Relaxed structures from a DFT study of Mg at the Σ5 (001) twist grain boundary in fcc Rh

They can include metastable forms and reference structures, such as a clean host or a free molecule. Learned potentials proposed many of the starting structures, and made any amorphous part.

A periodic cell (MgRh149), relaxed in r2SCAN with the first 20 atoms held:
150
Lattice="6.0093 6.0093 0 -6.0093 6.0093 0 -1.7949 2.9904 29.013" pbc="T T T"
Rh 1.199 3.612 0.053
Rh 1.199 9.621 0.053
Rh -1.803 6.61 1.849
Rh 4.206 6.611 1.849
Rh 0.623 1.818 2.097
Rh -0.586 4.186 2.097
Rh -4.228 5.393 2.096
Rh 1.781 5.392 2.096
Rh 0.623 7.827 2.097
Rh -3.02 9.035 2.098
Rh 2.989 9.035 2.098
Rh -0.586 10.195 2.097
Rh -1.814 4.178 28.816
Rh -4.18 5.386 28.814
Rh -3.021 7.82 28.818
Rh 2.988 7.82 28.818
Rh -5.389 9.029 28.817
Rh 0.62 9.029 28.817
Rh -1.814 10.187 28.816
Rh -4.18 11.394 28.814
Rh -1.206 2.395 3.913
Rh -2.4 4.826 3.915
Rh 3.609 4.826 3.915
Rh -0.012 6.016 3.915
Rh -3.595 7.21 3.915
Rh 2.415 7.21 3.915
Rh -1.206 8.405 3.913
Rh -0.013 12.025 3.915
Rh 1.203 3.611 3.953
Rh 1.203 9.619 3.953
Rh 0.599 1.803 5.826
Rh -0.608 4.216 5.825
Rh -4.204 5.425 5.83
Rh 1.805 5.424 5.831
Rh -1.802 6.617 5.826
Rh 4.207 6.618 5.827
Rh 0.6 7.813 5.825
Rh -2.998 9.02 5.826
Rh 3.012 9.02 5.826
Rh -0.609 10.227 5.826
Rh -1.196 2.415 7.723
Rh 1.196 3.619 7.728
Rh -2.409 4.815 7.724
Rh -0.001 6.022 7.725
Rh -3.599 7.228 7.726
Rh 2.409 7.229 7.728
Rh -1.196 8.426 7.722
Rh 1.196 9.628 7.729
Rh -2.41 10.824 7.726
Rh -0.001 12.03 7.727
Rh -0.601 4.231 9.625
Rh -4.207 5.428 9.628
Rh 1.8 5.426 9.625
Rh -1.805 6.619 9.623
Rh 4.205 6.621 9.623
Rh -5.397 7.826 9.625
Rh 0.604 7.828 9.625
Rh -3.011 9.03 9.626
Rh 2.996 9.035 9.625
Rh -0.599 10.24 9.627
Rh -1.193 2.442 11.487
Rh 1.205 3.638 11.542
Rh -2.419 4.832 11.544
Rh 0.003 6.03 11.535
Rh -3.606 7.218 11.543
Rh 2.395 7.215 11.535
Rh -1.201 8.437 11.505
Rh 1.206 9.643 11.543
Rh -2.418 10.842 11.538
Rh 0.024 12.036 11.535
Rh 4.236 6.668 13.301
Rh -0.63 4.21 13.359
Rh -1.783 6.65 13.368
Rh 0.584 7.848 13.361
Rh -5.421 7.865 13.376
Rh -2.981 9.028 13.353
Rh 3.02 9.001 13.357
Rh -0.631 10.24 13.363
Rh -4.203 5.424 13.592
Rh 1.803 5.433 13.581
Rh -1.19 2.405 15.416
Rh -1.232 8.428 15.416
Rh -3.673 9.552 15.649
Mg -2.405 11.91 15.581
Rh 0.032 4.825 15.656
Rh -2.415 5.956 15.654
Rh -4.807 7.132 15.661
Rh 1.186 7.177 15.657
Rh 2.416 9.579 15.668
Rh 0.079 10.785 15.657
Rh -1.789 4.16 17.478
Rh -4.193 5.367 17.527
Rh 1.805 5.379 17.516
Rh -0.599 6.602 17.478
Rh -2.995 7.788 17.473
Rh 3.024 7.783 17.472
Rh -5.429 8.978 17.476
Rh 0.596 8.983 17.48
Rh -1.798 10.159 17.484
Rh -0.599 12.592 17.481
Rh -1.199 2.369 19.389
Rh -0.012 4.773 19.395
Rh -2.386 5.985 19.395
Rh -4.793 7.194 19.395
Rh 1.213 7.187 19.388
Rh -1.189 8.373 19.399
Rh -3.596 9.585 19.382
Rh 2.407 9.591 19.404
Rh -0.012 10.791 19.388
Rh -2.392 11.994 19.375
Rh -1.794 4.184 21.286
Rh -4.201 5.379 21.286
Rh 1.808 5.385 21.289
Rh -0.591 6.593 21.289
Rh -3.006 7.781 21.285
Rh 3.01 7.783 21.287
Rh -5.403 8.996 21.287
Rh 0.604 8.995 21.291
Rh -1.804 10.192 21.286
Rh -0.591 12.597 21.289
Rh 0.011 4.789 23.19
Rh -2.398 5.984 23.19
Rh -4.804 7.195 23.188
Rh 1.205 7.198 23.19
Rh -7.211 8.393 23.184
Rh -1.206 8.394 23.186
Rh -3.602 9.594 23.186
Rh 2.41 9.593 23.187
Rh 0.01 10.797 23.188
Rh -2.399 11.993 23.189
Rh -1.789 4.193 25.086
Rh -4.204 5.4 25.086
Rh -0.598 6.596 25.084
Rh -3 7.789 25.085
Rh 3.013 7.79 25.084
Rh -5.413 8.996 25.09
Rh 0.598 8.996 25.09
Rh -1.791 10.201 25.086
Rh -4.205 11.412 25.085
Rh -0.597 12.602 25.083
Rh 0.001 4.809 26.999
Rh -2.387 6.002 26.999
Rh -4.816 7.195 26.999
Rh 1.193 7.196 26.999
Rh -7.204 8.387 27.001
Rh -1.194 8.388 26.999
Rh -3.601 9.604 26.962
Rh 2.409 9.603 26.96
Rh 0.001 10.819 27
Rh -2.387 12.011 26.998

A periodic cell (MgRh149), relaxed in r2SCAN with the first 20 atoms held:
150
Lattice="6.0093 6.0093 0 -6.0093 6.0093 0 -1.7949 2.9904 29.013" pbc="T T T"
Rh 1.199 3.612 0.053
Rh 1.199 9.621 0.053
Rh -1.803 6.61 1.849
Rh 4.206 6.611 1.849
Rh 0.623 1.818 2.097
Rh -0.586 4.186 2.097
Rh -4.228 5.393 2.096
Rh 1.781 5.392 2.096
Rh 0.623 7.827 2.097
Rh -3.02 9.035 2.098
Rh 2.989 9.035 2.098
Rh -0.586 10.195 2.097
Rh -1.814 4.178 28.816
Rh -4.18 5.386 28.814
Rh -3.021 7.82 28.818
Rh 2.988 7.82 28.818
Rh -5.389 9.029 28.817
Rh 0.62 9.029 28.817
Rh -1.814 10.187 28.816
Rh -4.18 11.394 28.814
Rh -1.206 2.391 3.911
Rh -2.399 4.822 3.915
Rh 3.609 4.822 3.916
Rh -0.013 6.012 3.916
Rh -3.596 7.207 3.916
Rh 2.413 7.208 3.915
Rh -1.207 8.4 3.912
Rh -0.015 12.021 3.916
Rh 1.203 3.605 3.954
Rh 1.202 9.615 3.954
Rh 0.596 1.791 5.828
Rh -0.604 4.208 5.829
Rh -4.205 5.416 5.827
Rh 1.805 5.417 5.828
Rh -1.802 6.61 5.83
Rh 4.201 6.612 5.83
Rh 0.598 7.806 5.83
Rh -2.997 9.011 5.829
Rh 3.014 9.018 5.828
Rh -0.611 10.218 5.829
Rh -1.197 2.405 7.725
Rh 1.184 3.613 7.721
Rh -2.418 4.793 7.718
Rh -0.002 6.013 7.73
Rh -3.598 7.218 7.73
Rh 2.419 7.212 7.719
Rh -1.197 8.414 7.74
Rh 1.193 9.616 7.733
Rh -2.411 10.81 7.729
Rh 0.006 12.029 7.719
Rh -0.593 4.215 9.629
Rh -4.208 5.411 9.632
Rh 1.801 5.411 9.632
Rh -1.809 6.59 9.613
Rh 4.195 6.604 9.624
Rh -5.402 7.804 9.629
Rh 0.621 7.811 9.618
Rh -3.028 9.02 9.618
Rh 2.996 9.026 9.629
Rh -0.6 10.238 9.619
Rh -1.205 2.404 11.499
Rh 1.223 3.592 11.544
Rh -2.388 4.832 11.542
Rh 2.38 7.226 11.542
Mg -1.203 8.414 11.46
Rh -0.017 11.999 11.542
Rh 0.024 6.002 11.554
Rh -3.618 7.186 11.555
Rh 1.211 9.642 11.557
Rh -2.428 10.83 11.553
Rh -0.609 4.183 13.364
Rh -1.78 6.629 13.371
Rh 4.21 6.638 13.365
Rh -5.435 7.822 13.365
Rh 0.582 7.84 13.371
Rh -2.986 8.99 13.368
Rh 3.03 9.009 13.362
Rh -0.627 10.202 13.371
Rh -4.207 5.409 13.606
Rh 1.802 5.409 13.606
Rh -1.2 2.396 15.419
Rh -1.199 8.405 15.408
Rh 0.017 4.82 15.66
Rh -2.42 5.979 15.662
Rh -4.782 7.188 15.654
Rh 1.229 7.182 15.658
Rh -3.627 9.628 15.659
Rh 2.383 9.621 15.657
Rh 0.024 10.83 15.665
Rh -2.413 11.989 15.658
Rh -1.798 4.183 17.477
Rh -4.203 5.4 17.512
Rh 1.806 5.4 17.512
Rh -0.601 6.616 17.477
Rh -2.988 7.808 17.478
Rh 3.022 7.807 17.478
Rh -5.418 9.003 17.478
Rh 0.591 9.001 17.479
Rh -1.798 10.193 17.477
Rh -0.6 12.626 17.477
Rh -1.197 2.395 19.394
Rh -0.005 4.798 19.389
Rh -2.392 6.004 19.389
Rh -4.806 7.209 19.391
Rh 1.204 7.211 19.391
Rh -1.197 8.405 19.39
Rh -3.601 9.599 19.389
Rh 2.409 9.6 19.39
Rh -0.007 10.807 19.389
Rh -2.394 12.013 19.389
Rh -1.805 4.199 21.287
Rh -4.203 5.401 21.29
Rh 1.806 5.401 21.291
Rh -0.591 6.603 21.292
Rh -3 7.797 21.287
Rh 3.008 7.798 21.287
Rh -5.406 9.012 21.287
Rh 0.603 9.012 21.287
Rh -1.806 10.208 21.288
Rh -0.591 12.612 21.291
Rh 0.009 4.8 23.189
Rh -2.399 5.996 23.189
Rh -4.805 7.21 23.189
Rh 1.205 7.21 23.189
Rh -7.214 8.405 23.185
Rh -1.204 8.405 23.186
Rh -3.602 9.606 23.186
Rh 2.407 9.607 23.186
Rh 0.009 10.809 23.189
Rh -2.399 12.006 23.189
Rh -1.79 4.2 25.086
Rh -4.205 5.409 25.087
Rh -0.599 6.603 25.084
Rh -2.999 7.798 25.085
Rh 3.01 7.798 25.085
Rh -5.413 9.004 25.087
Rh 0.597 9.004 25.087
Rh -1.79 10.21 25.087
Rh -4.205 11.418 25.087
Rh -0.599 12.612 25.084
Rh 0.001 4.814 27
Rh -2.387 6.006 26.998
Rh -4.817 7.2 26.999
Rh 1.192 7.2 26.999
Rh -7.204 8.392 27.001
Rh -1.194 8.392 27
Rh -3.602 9.607 26.961
Rh 2.407 9.607 26.961
Rh 0.001 10.823 27
Rh -2.387 12.015 26.998

A slab (MgRh149), relaxed in r2SCAN with the first 20 atoms held:
150
Lattice="6.0093 6.0093 0 -6.0093 6.0093 0 0 0 39.71" pbc="T T F"
Rh 0.605 3.029 19.661
Rh -1.831 4.188 19.656
Rh 4.178 4.187 19.656
Rh -4.195 5.39 19.652
Rh 1.814 5.39 19.652
Rh -3.036 7.826 19.664
Rh 2.973 7.825 19.664
Rh 0.605 9.038 19.661
Rh -0.605 6.606 19.913
Rh 5.404 6.606 19.913
Rh -3.582 3.59 21.702
Rh 2.427 3.589 21.702
Rh -1.147 4.804 21.945
Rh -2.357 7.175 21.948
Rh 3.652 7.175 21.948
Rh -1.147 10.813 21.945
Rh 0.012 2.368 21.956
Rh -4.791 6.016 21.954
Rh 1.218 6.016 21.954
Rh 0.012 8.377 21.956
Mg -1.213 8.412 6.173
Rh 1.205 1.228 6.501
Rh -1.213 2.402 6.513
Rh 2.336 3.633 6.491
Rh -0.036 4.818 6.503
Rh -2.444 5.945 6.486
Rh 3.619 5.995 6.503
Rh 1.247 7.179 6.491
Rh 2.378 9.585 6.502
Rh 0.019 10.879 6.485
Rh 0.593 3.011 8.33
Rh -1.825 4.208 8.329
Rh -4.218 5.407 8.326
Rh 1.791 5.407 8.331
Rh -0.626 6.626 8.291
Rh 5.408 6.605 8.329
Rh -2.996 7.821 8.29
Rh 2.99 7.802 8.33
Rh 0.57 9.002 8.29
Rh -1.8 10.196 8.291
Rh 1.189 1.193 10.226
Rh -1.212 2.402 10.218
Rh 2.403 3.6 10.216
Rh -0.007 4.803 10.226
Rh -2.411 6.018 10.218
Rh 3.59 6.011 10.225
Rh 1.18 7.212 10.218
Rh -1.212 8.411 10.204
Rh 2.394 9.619 10.225
Rh -0.015 10.805 10.219
Rh 0.587 3.011 12.122
Rh -1.82 4.203 12.122
Rh 4.199 4.206 12.125
Rh -4.218 5.408 12.129
Rh 1.792 5.408 12.127
Rh -0.614 6.608 12.13
Rh 5.404 6.611 12.126
Rh -3.016 7.813 12.125
Rh 2.996 7.802 12.121
Rh 0.59 9.009 12.125
Rh 1.191 1.209 14.025
Rh -1.218 2.402 14.024
Rh 2.392 3.606 14.021
Rh -0.008 4.808 14.025
Rh -2.416 6.001 14.025
Rh 3.598 6.001 14.025
Rh 1.192 7.214 14.024
Rh -1.218 8.411 14.027
Rh 2.392 9.611 14.022
Rh -0.004 10.816 14.025
Rh 0.581 3.003 15.923
Rh -1.807 4.205 15.923
Rh 4.205 4.208 15.922
Rh -4.219 5.415 15.927
Rh 1.79 5.416 15.928
Rh -0.613 6.609 15.922
Rh 5.399 6.611 15.923
Rh -3.014 7.805 15.923
Rh 2.997 7.802 15.924
Rh 0.583 9.009 15.923
Rh 1.179 1.198 17.841
Rh -1.208 2.391 17.841
Rh 2.393 3.602 17.801
Rh -0.015 4.82 17.837
Rh -2.4 6.013 17.84
Rh 3.61 6.012 17.838
Rh 1.178 7.208 17.842
Rh -1.208 8.4 17.84
Rh 2.392 9.612 17.8
Rh -0.015 10.828 17.838
Rh -0.57 0.582 23.809
Rh -1.784 2.991 23.771
Rh 0.645 4.186 23.771
Rh -2.976 5.379 23.77
Rh 3.034 5.379 23.77
Rh -0.57 6.591 23.809
Rh -4.171 7.808 23.774
Rh 1.839 7.808 23.774
Rh -1.784 9 23.771
Rh 0.645 10.195 23.771
Rh 0.033 2.394 25.685
Rh -3.572 3.588 25.685
Rh 2.437 3.588 25.685
Rh -1.171 4.782 25.684
Rh -4.767 5.99 25.684
Rh 1.242 5.99 25.684
Rh -2.378 7.195 25.685
Rh 3.631 7.195 25.685
Rh 0.033 8.403 25.685
Rh -1.171 10.792 25.684
Rh -0.568 0.583 27.584
Rh -1.77 2.981 27.58
Rh 0.634 4.195 27.58
Rh -2.966 5.391 27.581
Rh 3.043 5.391 27.581
Rh -0.568 6.593 27.584
Rh -4.179 7.795 27.58
Rh 1.83 7.795 27.58
Rh -1.77 8.991 27.58
Rh 0.634 10.204 27.58
Rh 0.033 2.387 29.492
Rh -3.572 3.588 29.488
Rh 2.437 3.588 29.488
Rh -1.169 4.789 29.492
Rh -4.773 5.992 29.492
Rh 1.236 5.992 29.492
Rh -2.371 7.194 29.492
Rh 3.638 7.194 29.492
Rh 0.033 8.396 29.492
Rh -1.169 10.799 29.492
Rh -0.567 0.583 31.398
Rh -1.769 2.988 31.396
Rh 0.635 4.187 31.395
Rh -2.972 5.391 31.396
Rh 3.037 5.391 31.396
Rh -0.567 6.593 31.398
Rh -4.172 7.794 31.396
Rh 1.838 7.794 31.396
Rh -1.769 8.998 31.395
Rh 0.635 10.197 31.395
Rh 0.034 2.386 33.218
Rh -3.572 3.588 33.218
Rh 2.438 3.588 33.218
Rh -1.168 4.79 33.218
Rh -4.774 5.991 33.218
Rh 1.235 5.991 33.218
Rh -2.369 7.194 33.218
Rh 3.64 7.194 33.218
Rh 0.034 8.395 33.218
Rh -1.168 10.799 33.218

A slab (MgRh149), relaxed in r2SCAN with the first 20 atoms held:
150
Lattice="6.0093 6.0093 0 -6.0093 6.0093 0 0 0 39.71" pbc="T T F"
Rh 0.605 3.029 19.661
Rh -1.831 4.188 19.656
Rh 4.178 4.187 19.656
Rh -4.195 5.39 19.652
Rh 1.814 5.39 19.652
Rh -3.036 7.826 19.664
Rh 2.973 7.825 19.664
Rh 0.605 9.038 19.661
Rh -0.605 6.606 19.913
Rh 5.404 6.606 19.913
Rh -3.582 3.59 21.702
Rh 2.427 3.589 21.702
Rh -1.147 4.804 21.945
Rh -2.357 7.175 21.948
Rh 3.652 7.175 21.948
Rh -1.147 10.813 21.945
Rh 0.012 2.368 21.956
Rh -4.791 6.016 21.954
Rh 1.218 6.016 21.954
Rh 0.012 8.377 21.956
Rh 1.191 1.201 6.489
Rh -1.212 2.403 6.489
Rh 2.394 3.605 6.489
Rh -0.01 4.807 6.489
Rh -2.413 6.009 6.489
Rh 3.596 6.009 6.489
Rh 1.191 7.211 6.489
Rh -1.212 8.412 6.489
Rh 2.394 9.614 6.489
Rh -0.01 10.816 6.489
Rh 0.591 3.004 8.31
Rh -1.813 4.206 8.31
Rh 4.196 4.207 8.31
Rh -4.217 5.408 8.31
Rh 1.792 5.408 8.31
Rh -0.611 6.61 8.31
Rh 5.398 6.61 8.31
Rh -3.015 7.812 8.31
Rh 2.995 7.812 8.31
Rh 0.591 9.013 8.31
Rh 1.191 1.2 10.217
Rh -1.211 2.403 10.217
Rh 2.394 3.605 10.215
Rh -0.011 4.807 10.217
Rh -2.413 6.01 10.217
Rh 3.596 6.01 10.217
Rh 1.191 7.21 10.217
Rh -1.211 8.413 10.217
Rh 2.394 9.614 10.215
Rh -0.011 10.816 10.217
Rh 0.59 3.004 12.125
Rh -1.812 4.206 12.125
Rh 4.197 4.206 12.125
Rh -4.217 5.409 12.125
Rh 1.793 5.409 12.125
Rh -0.611 6.61 12.13
Rh 5.398 6.61 12.13
Rh -3.015 7.811 12.125
Rh 2.995 7.811 12.125
Rh 0.59 9.013 12.125
Rh 1.192 1.207 14.024
Rh -1.218 2.403 14.024
Rh 2.393 3.605 14.021
Rh -0.004 4.808 14.024
Rh -2.414 6.002 14.024
Rh 3.595 6.002 14.024
Rh 1.192 7.217 14.024
Rh -1.218 8.412 14.024
Rh 2.393 9.614 14.021
Rh -0.004 10.817 14.024
Rh 0.582 3.001 15.923
Rh -1.805 4.207 15.922
Rh 4.204 4.207 15.922
Rh -4.219 5.416 15.924
Rh 1.791 5.416 15.924
Rh -0.612 6.61 15.922
Rh 5.398 6.61 15.922
Rh -3.013 7.804 15.924
Rh 2.997 7.804 15.923
Rh 0.582 9.011 15.923
Rh 1.179 1.198 17.841
Rh -1.208 2.391 17.84
Rh 2.392 3.603 17.8
Rh -0.014 4.819 17.837
Rh -2.4 6.013 17.839
Rh 3.61 6.013 17.839
Rh 1.179 7.207 17.841
Rh -1.208 8.4 17.84
Rh 2.393 9.613 17.8
Rh -0.014 10.829 17.837
Rh -0.57 0.582 23.808
Rh -1.784 2.992 23.771
Rh 0.643 4.186 23.773
Rh -2.976 5.38 23.771
Rh 3.032 5.38 23.77
Rh -0.57 6.591 23.81
Rh -4.171 7.808 23.773
Rh 1.838 7.808 23.775
Rh -1.784 9.001 23.772
Rh 0.643 10.195 23.772
Rh 0.037 2.391 25.688
Rh -3.574 3.589 25.682
Rh 2.436 3.589 25.683
Rh -1.172 4.783 25.688
Rh -4.771 5.985 25.687
Rh 1.241 5.99 25.688
Rh -2.38 7.195 25.689
Rh 3.633 7.201 25.688
Rh 0.031 8.404 25.688
Rh -1.178 10.795 25.687
Rh -0.57 0.584 27.587
Rh -1.778 2.972 27.575
Rh 0.632 4.196 27.584
Rh -2.968 5.392 27.584
Rh 3.051 5.385 27.575
Rh -0.57 6.593 27.598
Rh -4.191 7.802 27.575
Rh 1.828 7.795 27.584
Rh -1.772 8.991 27.584
Rh 0.639 10.214 27.576
Rh 0.037 2.386 29.499
Rh -3.575 3.588 29.496
Rh 2.435 3.589 29.496
Rh -1.174 4.777 29.477
Rh -4.777 5.986 29.499
Rh 1.248 5.989 29.478
Rh -2.387 7.197 29.478
Rh 3.637 7.2 29.499
Rh 0.034 8.41 29.477
Rh -1.177 10.8 29.499
Rh -0.57 0.584 31.398
Rh -1.751 3.014 31.407
Rh 0.631 4.187 31.402
Rh -2.977 5.392 31.404
Rh 3.011 5.412 31.408
Mg -0.57 6.593 31.38
Rh -4.15 7.774 31.408
Rh 1.837 7.794 31.404
Rh -1.771 8.999 31.402
Rh 0.611 10.173 31.407
Rh 0.047 2.384 33.223
Rh -3.575 3.589 33.224
Rh 2.435 3.589 33.223
Rh -1.162 4.807 33.244
Rh -4.781 5.976 33.222
Rh 1.217 6 33.246
Rh -2.356 7.187 33.246
Rh 3.641 7.21 33.222
Rh 0.022 8.379 33.244
Rh -1.186 10.802 33.223

A slab (MgRh150), relaxed in r2SCAN with the first 20 atoms held:
151
Lattice="6.0093 6.0093 0 -6.0093 6.0093 0 0 0 39.71" pbc="T T F"
Rh 0.605 3.029 19.661
Rh -1.831 4.188 19.656
Rh 4.178 4.187 19.656
Rh -4.195 5.39 19.652
Rh 1.814 5.39 19.652
Rh -3.036 7.826 19.664
Rh 2.973 7.825 19.664
Rh 0.605 9.038 19.661
Rh -0.605 6.606 19.913
Rh 5.404 6.606 19.913
Rh -3.582 3.59 21.702
Rh 2.427 3.589 21.702
Rh -1.147 4.804 21.945
Rh -2.357 7.175 21.948
Rh 3.652 7.175 21.948
Rh -1.147 10.813 21.945
Rh 0.012 2.368 21.956
Rh -4.791 6.016 21.954
Rh 1.218 6.016 21.954
Rh 0.012 8.377 21.956
Rh 1.191 1.201 6.489
Rh -1.212 2.403 6.489
Rh 2.393 3.605 6.489
Rh -0.01 4.807 6.489
Rh -2.414 6.009 6.489
Rh 3.596 6.009 6.489
Rh 1.191 7.21 6.489
Rh -1.212 8.412 6.489
Rh 2.393 9.614 6.489
Rh -0.01 10.816 6.489
Rh 0.591 3.004 8.31
Rh -1.814 4.206 8.31
Rh 4.196 4.206 8.31
Rh -4.217 5.407 8.31
Rh 1.792 5.407 8.31
Rh -0.611 6.609 8.31
Rh 5.398 6.609 8.31
Rh -3.015 7.811 8.31
Rh 2.994 7.811 8.31
Rh 0.591 9.013 8.31
Rh 1.191 1.2 10.217
Rh -1.212 2.403 10.217
Rh 2.393 3.605 10.216
Rh -0.011 4.806 10.218
Rh -2.414 6.01 10.217
Rh 3.596 6.01 10.217
Rh 1.191 7.209 10.217
Rh -1.212 8.412 10.217
Rh 2.393 9.614 10.216
Rh -0.011 10.816 10.218
Rh 0.59 3.004 12.125
Rh -1.813 4.206 12.125
Rh 4.197 4.206 12.125
Rh -4.217 5.409 12.125
Rh 1.792 5.409 12.125
Rh -0.611 6.61 12.13
Rh 5.398 6.61 12.13
Rh -3.015 7.81 12.125
Rh 2.994 7.811 12.125
Rh 0.59 9.013 12.125
Rh 1.192 1.207 14.024
Rh -1.218 2.403 14.024
Rh 2.393 3.605 14.021
Rh -0.005 4.807 14.024
Rh -2.414 6.002 14.024
Rh 3.595 6.002 14.024
Rh 1.192 7.217 14.024
Rh -1.218 8.412 14.025
Rh 2.393 9.614 14.021
Rh -0.004 10.817 14.024
Rh 0.582 3.001 15.923
Rh -1.805 4.207 15.922
Rh 4.204 4.207 15.922
Rh -4.219 5.416 15.924
Rh 1.791 5.416 15.924
Rh -0.612 6.61 15.922
Rh 5.398 6.61 15.922
Rh -3.013 7.804 15.924
Rh 2.997 7.804 15.923
Rh 0.582 9.011 15.923
Rh 1.179 1.198 17.841
Rh -1.208 2.391 17.84
Rh 2.393 3.603 17.8
Rh -0.014 4.819 17.837
Rh -2.4 6.013 17.839
Rh 3.609 6.013 17.839
Rh 1.179 7.207 17.841
Rh -1.208 8.4 17.84
Rh 2.392 9.613 17.8
Rh -0.014 10.829 17.837
Rh -0.569 0.582 23.81
Rh -1.784 2.99 23.771
Rh 0.644 4.186 23.772
Rh -2.977 5.378 23.77
Rh 3.033 5.38 23.77
Rh -0.571 6.592 23.809
Rh -4.171 7.808 23.773
Rh 1.837 7.809 23.774
Rh -1.784 9.002 23.771
Rh 0.644 10.195 23.772
Rh 0.033 2.395 25.685
Rh -3.573 3.588 25.685
Rh 2.435 3.589 25.686
Rh -1.172 4.783 25.685
Rh -4.767 5.991 25.684
Rh 1.24 5.989 25.685
Rh -2.379 7.196 25.686
Rh 3.63 7.196 25.686
Rh 0.031 8.403 25.684
Rh -1.173 10.793 25.685
Rh -0.568 0.585 27.584
Rh -1.77 2.981 27.582
Rh 0.632 4.196 27.584
Rh -2.966 5.39 27.582
Rh 3.04 5.392 27.582
Rh -0.57 6.592 27.586
Rh -4.18 7.797 27.582
Rh 1.827 7.794 27.581
Rh -1.773 8.992 27.581
Rh 0.633 10.205 27.579
Rh 0.031 2.39 29.5
Rh -3.572 3.595 29.48
Rh 2.433 3.588 29.496
Rh -1.168 4.79 29.5
Rh -4.781 5.994 29.485
Rh 1.234 5.99 29.5
Rh -2.373 7.194 29.488
Rh 3.636 7.194 29.488
Rh 0.038 8.395 29.484
Rh -1.173 10.793 29.483
Rh -0.573 0.574 31.391
Rh -1.774 2.986 31.404
Rh 0.632 4.188 31.423
Rh -2.984 5.395 31.39
Rh 3.038 5.394 31.404
Rh -0.573 6.596 31.406
Rh -4.17 7.793 31.404
Rh 1.839 7.805 31.389
Rh -1.761 8.995 31.389
Rh 0.632 10.198 31.397
Rh 0.024 2.364 33.227
Rh -3.581 3.587 33.221
Rh 2.46 3.582 33.228
Rh -1.195 4.797 33.227
Rh -4.775 5.985 33.221
Rh 1.24 6.016 33.226
Rh -2.372 7.195 33.225
Rh 3.638 7.194 33.225
Rh 0.03 8.404 33.221
Rh -1.163 10.802 33.221
Mg 0.632 4.191 35.032
